Relaxed crystal structures

La12Co6Pb (Im-3), relaxed in r2SCAN:
{"group": "Im-3", "cell": {"a": 10.217}, "sites": [["La", "24g", 0, 0.1919, 0.3114], ["Co", "12e", 0.1109, 0, 0.5], ["Pb", "2a", 0, 0, 0]]}

La12Co6Te (Im-3), relaxed in r2SCAN:
{"group": "Im-3", "cell": {"a": 10.259}, "sites": [["La", "24g", 0, 0.1949, 0.3143], ["Co", "12e", 0.1103, 0, 0.5], ["Te", "2a", 0, 0, 0]]}

Sc12Co6Sb (Im-3), relaxed in r2SCAN:
{"group": "Im-3", "cell": {"a": 8.984}, "sites": [["Sc", "24g", 0, 0.1996, 0.2981], ["Co", "12e", 0.1189, 0, 0.5], ["Sb", "2a", 0, 0, 0]]}

Y12Co6Ga (Im-3), relaxed in r2SCAN:
{"group": "Im-3", "cell": {"a": 9.683}, "sites": [["Y", "24g", 0, 0.1907, 0.2998], ["Co", "12e", 0.1118, 0, 0.5], ["Ga", "2a", 0, 0, 0]]}

Y12Co6Ge (Im-3), relaxed in r2SCAN:
{"group": "Im-3", "cell": {"a": 9.659}, "sites": [["Y", "24g", 0, 0.1928, 0.3], ["Co", "12e", 0.1115, 0, 0.5], ["Ge", "2a", 0, 0, 0]]}
